Relaxed point defects in ZnTa2O6 (Pbcn)

Each is one defect in a periodic cell, named by the atoms that it adds and removes. Nearby atoms may have rearranged, and its site needn't be the most stable one. Unless it was free, the lattice is the bulk crystal's, which may come from another functional.

One interstitial P atom (O96PTa32Zn16, charge +4, atomic moments summing to 0.8 μB), loosely relaxed in r2SCAN:
145
Lattice="0 0 -10.118 9.4142 0 -5.059 0 -17.1189 0" pbc="T T T"
O 8.167 -10.804 -13.185
O 8.136 -16.509 -13.08
O 8.322 -2.228 -13.119
O 8.28 -13.579 -12.97
O 8.373 -7.972 -13.028
O 8.18 -4.983 -13.022
O 5.96 -12.193 -12.258
O 5.733 -9.147 -12.28
O 5.835 -3.581 -12.284
O 6.031 -0.616 -12.269
O 5.975 -6.326 -12.154
O 5.804 -14.936 -12.143
Ta 7.091 -16.232 -11.543
Ta 4.7 -13.399 -11.463
Zn 7.112 -10.255 -11.482
Ta 4.711 -7.57 -11.397
Ta 9.39 -7.577 -11.42
Ta 7.057 -4.775 -11.377
Zn 4.676 -1.837 -11.388
Zn 9.404 -1.796 -11.354
O 3.608 -14.934 -10.669
O 3.441 -6.33 -10.613
O 8.143 -6.337 -10.615
O 8.2 -12.121 -10.478
O 3.653 -9.12 -10.471
O 8.377 -9.144 -10.482
O 3.589 -3.583 -10.49
O 8.292 -3.566 -10.489
O 3.401 -0.626 -10.465
O 8.045 -0.56 -10.481
O 3.565 -12.24 -10.43
O 8.103 -14.913 -10.286
O 1.04 -7.963 -9.764
O 1.331 -16.541 -9.734
O 1.094 -13.509 -9.732
O 1.294 -10.779 -9.67
O 5.912 -10.726 -9.686
O 5.728 -7.938 -9.749
O 1.233 -4.991 -9.743
O 5.943 -4.933 -9.743
O 6.125 -16.149 -9.586
O 6.068 -13.688 -9.581
O 1.06 -2.241 -9.634
O 5.79 -2.141 -9.625
Zn 4.332 -15.303 -8.892
P 7.06 -14.888 -8.854
Ta 2.397 -12.266 -8.857
Ta 7.06 -11.986 -8.855
Ta 0.013 -9.523 -8.876
Zn 2.341 -6.796 -8.864
Zn 7.06 -6.793 -8.855
Ta 0.005 -3.824 -8.851
Ta 7.061 -1.005 -8.854
Zn 0.086 -15.324 -8.837
Ta 4.652 -9.409 -8.834
Ta 4.682 -3.794 -8.836
Ta 2.319 -1.027 -8.849
O 7.996 -16.149 -8.123
O 8.053 -13.687 -8.127
O 3.427 -10.765 -8.072
O 3.625 -2.231 -8.082
O 8.331 -2.141 -8.084
O 3.577 -13.568 -7.987
O 8.209 -10.726 -8.023
O 8.392 -7.937 -7.96
O 3.483 -4.989 -7.966
O 8.178 -4.934 -7.966
O 3.365 -16.601 -7.939
O 3.65 -7.945 -7.922
O 6.018 -14.913 -7.423
O 1.221 -12.183 -7.208
O 5.921 -12.121 -7.231
O 1.02 -9.16 -7.242
O 5.743 -9.144 -7.227
O 1.128 -3.604 -7.226
O 5.829 -3.566 -7.22
O 1.304 -0.645 -7.218
O 6.076 -0.56 -7.227
O 1.265 -6.343 -7.102
O 5.978 -6.337 -7.094
O 0.982 -14.975 -6.969
Zn 4.717 -1.796 -6.355
Ta 2.354 -16.226 -6.325
Ta 0.011 -13.312 -6.321
Ta 4.696 -13.311 -6.329
Zn 2.353 -10.239 -6.325
Ta 4.731 -7.577 -6.289
Ta 9.41 -7.569 -6.312
Ta 2.354 -4.8 -6.325
Ta 7.064 -4.775 -6.332
Ta 7.03 -16.233 -6.166
Zn 7.009 -10.255 -6.228
O 3.726 -14.974 -5.681
O 8.317 -14.936 -5.566
O 8.146 -6.326 -5.555
O 8.161 -12.193 -5.451
O 3.442 -6.343 -5.548
O 3.486 -12.183 -5.442
O 3.686 -9.16 -5.408
O 8.388 -9.147 -5.43
O 3.579 -3.604 -5.423
O 8.286 -3.581 -5.424
O 3.403 -0.645 -5.432
O 8.09 -0.617 -5.439
O 1.342 -16.601 -4.711
O 1.13 -13.568 -4.663
O 5.841 -13.579 -4.74
O 5.748 -7.972 -4.681
O 1.057 -7.945 -4.728
O 1.224 -4.989 -4.684
O 5.94 -4.983 -4.688
O 5.985 -16.509 -4.629
O 1.279 -10.765 -4.578
O 1.082 -2.231 -4.568
O 5.799 -2.228 -4.59
O 5.953 -10.804 -4.525
Zn 0.375 -15.303 -3.758
Zn 4.621 -15.324 -3.813
Ta 7.061 -12.361 -3.796
Ta 2.31 -12.265 -3.793
Ta 4.693 -9.523 -3.774
Ta 0.054 -9.409 -3.816
Zn 2.365 -6.796 -3.786
Zn 7.06 -6.796 -3.795
Ta 0.025 -3.794 -3.813
Ta 4.702 -3.824 -3.799
Ta 7.061 -1.067 -3.795
Ta 2.388 -1.027 -3.8
O 3.412 -10.779 -2.98
O 3.647 -2.241 -3.015
O 3.377 -16.541 -2.916
O 3.613 -13.509 -2.918
O 3.667 -7.963 -2.887
O 3.474 -4.991 -2.907
O 1.142 -12.239 -2.22
O 1.053 -9.12 -2.18
O 1.118 -3.583 -2.159
O 1.306 -0.626 -2.185
O 1.1 -14.934 -1.981
O 1.265 -6.33 -2.036
Ta 2.354 -16.25 -1.266
Zn 2.353 -10.219 -1.266
Ta 2.353 -4.792 -1.266
Zn 0.031 -1.838 -1.262
Ta 0.007 -13.399 -1.188

One interstitial Mg atom (MgO96Ta32Zn16, charge +2), loosely relaxed in r2SCAN:
145
Lattice="0 0 -10.118 9.4142 0 -5.059 0 -17.1189 0" pbc="T T T"
Zn 9.365 -15.362 -13.919
Ta 9.355 -9.537 -13.92
Ta 9.394 -3.819 -13.928
O 8.108 -10.798 -13.149
O 8.327 -2.247 -13.143
O 8.063 -16.538 -13.04
O 8.277 -13.533 -13.026
O 8.343 -7.97 -13.033
O 8.157 -4.994 -13.036
O 5.896 -12.175 -12.28
O 5.733 -9.161 -12.286
O 5.804 -3.604 -12.282
O 6.009 -0.617 -12.319
O 5.951 -6.352 -12.158
O 5.793 -14.913 -12.103
Ta 7.066 -16.214 -11.382
Ta 4.656 -13.355 -11.384
Ta 9.399 -13.365 -11.389
Zn 7.028 -10.34 -11.392
Ta 4.684 -7.596 -11.381
Ta 9.382 -7.595 -11.408
Ta 7.037 -4.803 -11.394
Zn 4.719 -1.8 -11.405
Zn 9.375 -1.829 -11.391
Ta 2.317 -16.222 -11.31
Zn 2.289 -10.252 -11.324
O 3.585 -14.932 -10.633
O 8.31 -14.931 -10.633
O 3.413 -6.353 -10.622
O 8.117 -6.351 -10.627
O 3.447 -12.157 -10.487
O 8.165 -12.19 -10.487
O 3.657 -9.158 -10.484
O 8.323 -9.16 -10.502
O 3.554 -3.613 -10.495
O 8.269 -3.604 -10.503
O 3.36 -0.646 -10.506
O 8.081 -0.63 -10.489
O 6.007 -16.556 -9.765
O 1.107 -13.548 -9.77
O 1.008 -7.976 -9.768
O 5.719 -7.973 -9.754
O 1.207 -4.999 -9.755
O 1.283 -16.54 -9.741
O 5.778 -13.539 -9.734
O 5.917 -4.996 -9.748
O 1.065 -2.244 -9.654
O 1.231 -10.787 -9.618
O 5.952 -10.8 -9.63
O 5.755 -2.245 -9.646
Zn 4.72 -15.365 -8.875
Mg 9.202 -15.306 -8.865
Ta 7.028 -12.356 -8.857
Ta 4.701 -9.535 -8.868
Ta 9.3 -9.46 -8.851
Zn 2.325 -6.816 -8.868
Zn 7.017 -6.789 -8.87
Ta 4.683 -3.814 -8.864
Ta 9.376 -3.801 -8.852
Ta 2.338 -1.049 -8.877
Ta 7.015 -1.012 -8.862
Ta 2.328 -12.337 -8.849
O 3.413 -10.781 -8.095
O 8.109 -10.796 -8.098
O 3.595 -2.24 -8.084
O 8.306 -2.239 -8.099
O 8.057 -16.577 -7.968
O 3.374 -16.541 -8.006
O 8.266 -13.588 -7.986
O 3.639 -7.974 -7.96
O 8.325 -7.957 -7.956
O 3.453 -4.991 -7.97
O 8.156 -4.993 -7.976
O 3.552 -13.54 -7.948
O 1.207 -12.168 -7.212
O 5.915 -12.194 -7.198
O 0.987 -9.156 -7.245
O 5.71 -9.177 -7.231
O 1.103 -3.61 -7.231
O 5.806 -3.613 -7.229
O 5.994 -0.652 -7.239
O 1.289 -0.649 -7.249
O 5.752 -14.954 -7.078
O 1.059 -14.936 -7.102
O 1.241 -6.353 -7.108
O 5.944 -6.357 -7.1
Ta 2.315 -16.246 -6.436
Ta 7.053 -16.209 -6.355
Zn 2.351 -10.242 -6.399
Ta 4.667 -7.602 -6.353
Zn 9.401 -1.791 -6.362
Ta 4.683 -13.389 -6.323
Ta 9.387 -13.363 -6.319
Zn 7.026 -10.331 -6.333
Ta 9.4 -7.602 -6.317
Ta 2.326 -4.804 -6.329
Ta 7.032 -4.807 -6.332
Zn 4.689 -1.793 -6.313
O 3.554 -14.957 -5.551
O 8.329 -14.954 -5.591
O 3.408 -6.362 -5.561
O 8.121 -6.358 -5.57
O 3.459 -12.195 -5.407
O 8.146 -12.192 -5.449
O 3.653 -9.163 -5.422
O 8.35 -9.179 -5.439
O 3.562 -3.605 -5.438
O 8.262 -3.62 -5.434
O 3.331 -0.628 -5.448
O 8.092 -0.648 -5.444
O 6.02 -16.618 -4.748
O 1.309 -16.429 -4.668
O 5.796 -13.597 -4.656
O 1.115 -13.526 -4.653
O 0.981 -7.953 -4.711
O 5.735 -7.963 -4.714
O 1.205 -4.967 -4.695
O 5.911 -4.996 -4.688
O 5.947 -10.8 -4.566
O 1.211 -10.709 -4.621
O 1.06 -2.208 -4.58
O 5.78 -2.249 -4.574
Zn 2.42 -14.886 -3.84
Ta 7.023 -12.353 -3.791
Ta 2.312 -12.054 -3.803
Ta 4.75 -9.464 -3.815
Zn 2.323 -6.836 -3.809
Zn 7.043 -6.792 -3.805
Ta 4.693 -3.795 -3.812
Ta 2.328 -1.015 -3.816
Ta 7.073 -1.022 -3.815
Zn 4.995 -15.443 -3.704
O 3.416 -10.7 -2.996
O 3.606 -2.199 -3.036
O 3.383 -16.438 -2.931
O 3.501 -13.464 -2.899
O 3.667 -7.948 -2.901
O 3.451 -4.967 -2.913
O 1.172 -12.161 -2.177
O 0.993 -9.16 -2.189
O 1.094 -3.602 -2.168
O 1.329 -0.611 -2.182
O 1.088 -14.952 -2.113
O 1.244 -6.361 -2.05
Ta 2.334 -4.803 -1.284

One interstitial Mg atom (MgO96Ta32Zn16), loosely relaxed in r2SCAN:
145
Lattice="0 0 -10.118 9.4142 0 -5.059 0 -17.1189 0" pbc="T T T"
Zn 9.378 -15.436 -13.969
Ta 9.408 -9.47 -14.005
Ta 7.074 -12.318 -13.876
Zn 7.062 -6.76 -13.879
Ta 9.411 -3.765 -13.889
O 8.217 -10.745 -13.051
O 8.328 -2.203 -13.125
O 8.075 -16.528 -12.988
O 8.264 -13.539 -12.985
O 8.401 -7.956 -13.009
O 8.171 -4.983 -13.027
O 5.726 -9.078 -12.297
O 5.829 -3.582 -12.262
O 6.001 -0.618 -12.274
O 5.95 -12.067 -12.206
O 5.781 -14.899 -12.146
O 5.96 -6.326 -12.135
Ta 6.976 -16.213 -11.38
Ta 2.379 -16.148 -11.368
Ta 4.698 -13.321 -11.383
Zn 2.392 -10.377 -11.359
Ta 4.665 -7.55 -11.377
Ta 2.343 -4.751 -11.371
Ta 7.05 -4.775 -11.383
Zn 4.691 -1.791 -11.366
Zn 9.412 -1.727 -11.373
Zn 6.798 -10.289 -11.313
O 3.626 -14.898 -10.597
O 8.143 -6.377 -10.612
O 3.417 -6.324 -10.583
O 8.312 -15.018 -10.535
O 8.25 -12.18 -10.525
O 3.441 -12.149 -10.496
O 8.402 -9.276 -10.505
O 3.676 -9.147 -10.483
O 3.589 -3.58 -10.485
O 8.293 -3.61 -10.48
O 3.393 -0.605 -10.484
O 8.063 -0.631 -10.468
O 1.333 -16.534 -9.755
O 5.745 -7.952 -9.76
O 5.998 -16.529 -9.731
O 1.117 -13.537 -9.739
O 5.846 -13.516 -9.748
O 1.033 -7.925 -9.739
O 1.226 -4.958 -9.73
O 5.946 -4.975 -9.722
O 1.252 -10.768 -9.605
O 5.968 -10.773 -9.57
O 1.085 -2.211 -9.618
O 5.79 -2.219 -9.607
Ta 7.099 -12.358 -8.869
Zn 7.041 -6.747 -8.863
Ta 9.413 -3.766 -8.855
Ta 2.358 -0.975 -8.855
Zn 4.705 -15.324 -8.844
Ta 2.318 -12.359 -8.817
Ta 4.709 -9.482 -8.845
Zn 2.372 -6.752 -8.83
Ta 4.705 -3.775 -8.843
Ta 7.053 -0.974 -8.83
O 3.448 -10.775 -8.12
O 8.165 -10.769 -8.086
O 3.62 -2.22 -8.078
O 8.326 -2.211 -8.066
O 3.414 -16.529 -7.954
O 3.466 -4.975 -7.962
O 8.184 -4.959 -7.956
O 8.081 -16.534 -7.93
O 3.57 -13.518 -7.939
O 8.298 -13.537 -7.946
O 3.668 -7.952 -7.928
O 8.379 -7.923 -7.95
O 1.101 -15.019 -7.151
O 1.167 -12.181 -7.161
O 5.974 -12.149 -7.192
O 1.015 -9.276 -7.184
O 5.738 -9.147 -7.205
O 1.115 -3.609 -7.203
O 5.822 -3.579 -7.199
O 1.348 -0.631 -7.217
O 6.018 -0.603 -7.202
O 5.788 -14.898 -7.091
O 1.271 -6.378 -7.079
O 5.996 -6.325 -7.104
Zn 2.623 -10.293 -6.377
Ta 2.438 -16.215 -6.304
Ta 7.036 -16.147 -6.317
Ta 0 -13.655 -6.313
Ta 4.72 -13.321 -6.304
Mg 0.002 -10.791 -6.314
Zn 7.025 -10.377 -6.336
Ta -0.001 -7.581 -6.315
Ta 4.745 -7.55 -6.311
Ta 9.41 -7.531 -6.314
Ta 2.361 -4.775 -6.304
Ta 7.065 -4.751 -6.313
Zn 4.72 -1.79 -6.322
O 8.32 -14.911 -5.551
O 3.451 -6.327 -5.552
O 3.632 -14.899 -5.542
O 3.466 -12.068 -5.482
O 8.356 -9.155 -5.458
O 8.149 -6.33 -5.536
O 8.179 -12.129 -5.414
O 3.688 -9.079 -5.39
O 3.58 -3.583 -5.422
O 8.29 -3.576 -5.418
O 3.41 -0.619 -5.412
O 8.093 -0.601 -5.408
O 1.337 -16.527 -4.696
O 6.025 -16.507 -4.678
O 1.152 -13.538 -4.702
O 5.826 -13.479 -4.662
O 1.013 -7.956 -4.678
O 5.757 -7.916 -4.684
O 1.239 -4.983 -4.658
O 5.941 -4.964 -4.67
O 1.199 -10.744 -4.637
O 1.082 -2.203 -4.561
O 5.79 -2.206 -4.554
O 6.003 -10.727 -4.519
Zn 4.706 -15.341 -3.785
Ta 2.343 -12.318 -3.809
Ta 4.709 -9.49 -3.785
Zn 2.348 -6.76 -3.808
Ta 4.704 -3.77 -3.783
Ta 2.345 -0.966 -3.769
Ta 7.064 -0.966 -3.799
Zn 0.036 -15.433 -3.711
Ta 0.008 -9.468 -3.681
O 3.416 -10.728 -3.053
O 3.619 -2.207 -3.014
O 3.387 -16.508 -2.89
O 3.59 -13.481 -2.908
O 3.655 -7.916 -2.886
O 3.468 -4.966 -2.897
O 1.236 -12.13 -2.155
O 1.319 -0.6 -2.16
O 1.058 -9.154 -2.111
O 1.12 -3.575 -2.148
O 1.095 -14.91 -2.016
O 1.261 -6.331 -2.032
Ta 0.001 -13.331 -1.253
Zn -0.001 -1.755 -1.254

One interstitial Mg atom (MgO96Ta32Zn16, charge +1, atomic moments summing to 0.8 μB), loosely relaxed in r2SCAN:
145
Lattice="0 0 -10.118 9.4142 0 -5.059 0 -17.1189 0" pbc="T T T"
Zn 9.377 -15.442 -13.969
Ta 9.408 -9.469 -14.005
Ta 7.073 -12.315 -13.88
Zn 7.063 -6.77 -13.878
O 8.217 -10.747 -13.052
O 8.329 -2.205 -13.126
O 8.076 -16.53 -12.985
O 8.263 -13.539 -12.983
O 8.404 -7.956 -13.009
O 8.175 -4.974 -13.02
O 5.725 -9.077 -12.298
O 5.828 -3.584 -12.26
O 5.998 -0.618 -12.276
O 5.943 -12.082 -12.216
O 5.778 -14.9 -12.141
O 5.963 -6.326 -12.135
Ta 6.969 -16.219 -11.382
Ta 2.378 -16.149 -11.368
Ta 4.693 -13.322 -11.376
Zn 2.389 -10.37 -11.36
Ta 4.664 -7.551 -11.375
Ta 2.344 -4.752 -11.372
Ta 7.049 -4.778 -11.383
Zn 4.689 -1.788 -11.367
Zn 9.412 -1.723 -11.373
Zn 6.794 -10.286 -11.314
O 3.624 -14.895 -10.6
O 8.142 -6.376 -10.612
O 3.415 -6.322 -10.584
O 8.308 -15.012 -10.544
O 8.259 -12.19 -10.514
O 3.443 -12.149 -10.49
O 8.401 -9.278 -10.506
O 3.676 -9.146 -10.483
O 3.588 -3.581 -10.485
O 8.292 -3.612 -10.481
O 3.392 -0.605 -10.485
O 8.06 -0.631 -10.469
O 1.334 -16.534 -9.752
O 5.744 -7.951 -9.761
O 5.996 -16.529 -9.731
O 1.117 -13.532 -9.736
O 5.844 -13.512 -9.748
O 1.031 -7.925 -9.741
O 1.222 -4.957 -9.735
O 5.942 -4.97 -9.727
O 1.256 -10.764 -9.605
O 5.968 -10.772 -9.573
O 1.086 -2.214 -9.617
O 5.789 -2.22 -9.607
Ta 7.099 -12.351 -8.871
Zn 7.042 -6.754 -8.863
Ta 9.411 -3.76 -8.854
Ta 2.359 -0.973 -8.855
Zn 4.705 -15.326 -8.844
Ta 2.317 -12.351 -8.816
Ta 4.708 -9.479 -8.844
Zn 2.372 -6.758 -8.831
Ta 0 -3.76 -8.831
Ta 4.706 -3.768 -8.843
Ta 7.053 -0.972 -8.829
O 3.448 -10.773 -8.116
O 8.161 -10.765 -8.085
O 3.622 -2.221 -8.078
O 8.326 -2.214 -8.068
O 3.416 -16.529 -7.955
O 3.469 -4.971 -7.958
O 8.189 -4.958 -7.951
O 8.08 -16.533 -7.933
O 3.571 -13.513 -7.938
O 8.296 -13.532 -7.948
O 3.67 -7.951 -7.927
O 8.381 -7.924 -7.949
O 1.157 -12.191 -7.172
O 5.972 -12.149 -7.198
O 1.015 -9.279 -7.182
O 5.738 -9.145 -7.205
O 1.118 -3.612 -7.203
O 5.823 -3.58 -7.199
O 1.352 -0.63 -7.216
O 6.02 -0.603 -7.2
O 1.105 -15.013 -7.141
O 5.79 -14.896 -7.088
O 1.273 -6.378 -7.078
O 5.999 -6.323 -7.104
Zn 2.624 -10.288 -6.376
Ta 2.444 -16.22 -6.302
Ta 7.037 -16.148 -6.317
Ta 0 -13.66 -6.313
Ta 4.724 -13.323 -6.31
Mg 0.001 -10.793 -6.314
Zn 7.027 -10.37 -6.335
Ta 0 -7.582 -6.314
Ta 4.748 -7.55 -6.312
Ta 9.412 -7.53 -6.314
Ta 2.363 -4.779 -6.303
Ta 7.066 -4.751 -6.313
Zn 4.722 -1.786 -6.32
O 8.321 -14.911 -5.55
O 3.449 -6.327 -5.552
O 3.636 -14.899 -5.546
O 3.472 -12.082 -5.471
O 8.357 -9.153 -5.456
O 8.148 -6.328 -5.535
O 8.186 -12.132 -5.408
O 3.689 -9.078 -5.39
O 3.582 -3.584 -5.424
O 8.291 -3.577 -5.419
O 3.413 -0.619 -5.409
O 8.095 -0.601 -5.407
O 1.336 -16.528 -4.699
O 6.028 -16.509 -4.678
O 1.152 -13.539 -4.703
O 5.828 -13.482 -4.66
O 1.009 -7.956 -4.679
O 5.755 -7.916 -4.684
O 1.236 -4.974 -4.666
O 5.937 -4.959 -4.678
O 1.199 -10.746 -4.635
O 1.081 -2.205 -4.56
O 6.005 -10.726 -4.519
O 5.793 -2.211 -4.55
Zn 4.706 -15.347 -3.785
Ta 2.343 -12.316 -3.806
Ta 4.708 -9.49 -3.785
Zn 2.348 -6.769 -3.808
Ta 4.705 -3.765 -3.783
Ta 2.342 -0.964 -3.767
Ta 7.068 -0.964 -3.8
Zn 0.036 -15.437 -3.713
Ta 0.007 -9.468 -3.682
O 3.412 -10.728 -3.053
O 3.617 -2.212 -3.018
O 3.385 -16.509 -2.89
O 3.587 -13.483 -2.908
O 3.658 -7.916 -2.886
O 3.474 -4.96 -2.889
O 1.228 -12.134 -2.161
O 1.317 -0.601 -2.159
O 1.056 -9.152 -2.114
O 1.12 -3.576 -2.147
O 1.093 -14.91 -2.015
O 1.263 -6.328 -2.033
Ta 0 -13.339 -1.253
Zn -0.001 -1.752 -1.254

One interstitial C atom (CO96Ta32Zn16, charge +2), loosely relaxed in r2SCAN:
145
Lattice="0 0 -10.118 9.4142 0 -5.059 0 -17.1189 0" pbc="T T T"
Zn 7.043 -6.876 -13.864
Ta 9.399 -3.766 -13.898
O 8.169 -10.841 -13.291
O 8.323 -2.215 -13.14
O 8.094 -16.524 -13.011
O 8.278 -13.545 -13.035
O 8.184 -4.975 -12.995
O 8.331 -8.03 -12.9
O 5.617 -9.052 -12.574
O 5.925 -12.152 -12.359
O 5.832 -3.607 -12.261
O 6.028 -0.601 -12.282
O 5.952 -6.364 -12.152
O 5.805 -14.895 -12.135
Zn 6.875 -10.392 -11.932
Ta 4.599 -7.63 -11.563
Ta 2.382 -16.18 -11.376
Ta 7.06 -16.176 -11.385
Ta 4.74 -13.365 -11.372
Ta 9.398 -13.375 -11.39
Ta 7.043 -4.82 -11.367
Zn 4.714 -1.742 -11.372
Zn 9.406 -1.742 -11.383
Zn 2.431 -10.402 -11.35
O 3.647 -14.89 -10.604
O 8.329 -14.912 -10.617
O 3.464 -6.374 -10.643
O 8.134 -6.374 -10.575
O 3.49 -12.119 -10.491
O 8.226 -12.14 -10.474
O 3.768 -9.174 -10.5
O 3.59 -3.601 -10.479
O 8.274 -3.625 -10.472
O 3.4 -0.601 -10.47
O 8.089 -0.608 -10.474
C 6.864 -9.429 -10.278
O 8.18 -9.107 -10.051
O 6.056 -8.269 -9.985
O 1.333 -16.526 -9.759
O 6.03 -16.51 -9.75
O 5.864 -13.338 -9.773
O 1.125 -13.56 -9.749
O 1.235 -4.969 -9.731
O 5.923 -5.001 -9.728
O 1.307 -10.767 -9.587
O 1.047 -7.939 -9.636
O 1.082 -2.22 -9.619
O 5.79 -2.222 -9.615
O 6.258 -10.446 -9.389
Zn 0.005 -15.41 -8.857
Zn 9.404 -15.41 -8.863
Ta 2.327 -12.388 -8.872
Zn 2.355 -6.658 -8.876
Ta 9.397 -3.745 -8.852
Zn 4.69 -15.414 -8.844
Ta 7.178 -12.29 -8.819
Ta 0.042 -9.521 -8.834
Zn 7.178 -6.8 -8.806
Ta 4.716 -3.764 -8.85
Ta 2.345 -0.976 -8.843
Ta 7.057 -0.96 -8.843
Ta 4.57 -9.484 -8.734
O 3.445 -10.796 -8.05
O 3.729 -7.873 -8.07
O 3.616 -2.223 -8.075
O 8.326 -2.212 -8.075
O 8.316 -13.563 -7.988
O 3.587 -13.54 -7.996
O 3.456 -4.969 -7.957
O 3.378 -16.533 -7.944
O 8.089 -16.53 -7.946
O 8.271 -10.81 -7.927
O 8.207 -4.968 -7.926
O 8.428 -7.947 -7.788
O 5.93 -12.144 -7.255
O 1.236 -12.165 -7.222
O 5.726 -9.085 -7.21
O 6.014 -6.325 -7.153
O 1.106 -3.584 -7.204
O 5.825 -3.583 -7.204
O 1.314 -0.609 -7.225
O 6.017 -0.601 -7.224
O 1.079 -14.914 -7.106
O 5.788 -14.908 -7.127
O 0.942 -9.215 -7.102
O 1.234 -6.342 -7.081
Ta 4.707 -13.348 -6.371
Ta 2.349 -16.158 -6.323
Ta 7.046 -16.16 -6.324
Zn 2.274 -10.403 -6.281
Zn 7.07 -10.225 -6.311
Ta 0.038 -7.553 -6.313
Ta 4.73 -7.491 -6.333
Ta 2.368 -4.713 -6.302
Ta 7.058 -4.744 -6.303
Zn 4.698 -1.739 -6.321
O 3.609 -14.893 -5.58
O 8.337 -14.928 -5.561
O 3.606 -9.103 -5.558
O 3.405 -6.313 -5.586
O 8.194 -12.21 -5.483
O 8.12 -6.314 -5.458
O 3.483 -12.138 -5.446
O 3.577 -3.553 -5.425
O 8.292 -3.575 -5.425
O 3.386 -0.595 -5.419
O 8.087 -0.604 -5.426
O 8.386 -9.115 -5.35
O 5.701 -7.922 -4.76
O 1.321 -16.524 -4.694
O 6.025 -16.514 -4.694
O 5.817 -13.583 -4.732
O 1.131 -13.536 -4.703
O 0.969 -8.004 -4.659
O 1.226 -4.981 -4.674
O 5.897 -4.963 -4.708
O 5.948 -10.799 -4.649
O 1.084 -2.217 -4.564
O 5.793 -2.21 -4.559
O 1.266 -10.776 -4.514
Ta 4.608 -9.584 -3.981
Ta 7.079 -12.421 -3.896
Zn 4.691 -15.364 -3.817
Ta 2.365 -12.389 -3.801
Zn 2.247 -6.699 -3.831
Ta 4.723 -3.743 -3.768
Ta 2.357 -0.961 -3.796
Ta 7.064 -0.957 -3.799
Ta 0.129 -9.534 -3.579
O 3.425 -10.767 -3.049
O 3.55 -7.906 -2.989
O 3.626 -2.205 -3.013
O 3.4 -16.518 -2.894
O 3.603 -13.53 -2.911
O 3.47 -4.952 -2.907
O 1.335 -0.6 -2.161
O 1.264 -12.18 -2.147
O 1.128 -3.58 -2.149
O 1.105 -14.931 -2.043
O 1.108 -9.143 -2.007
O 1.263 -6.325 -1.993
Ta 0.032 -13.406 -1.293
Ta 2.355 -4.752 -1.278
Zn 0.011 -1.734 -1.255
Ta 0.002 -7.51 -1.141
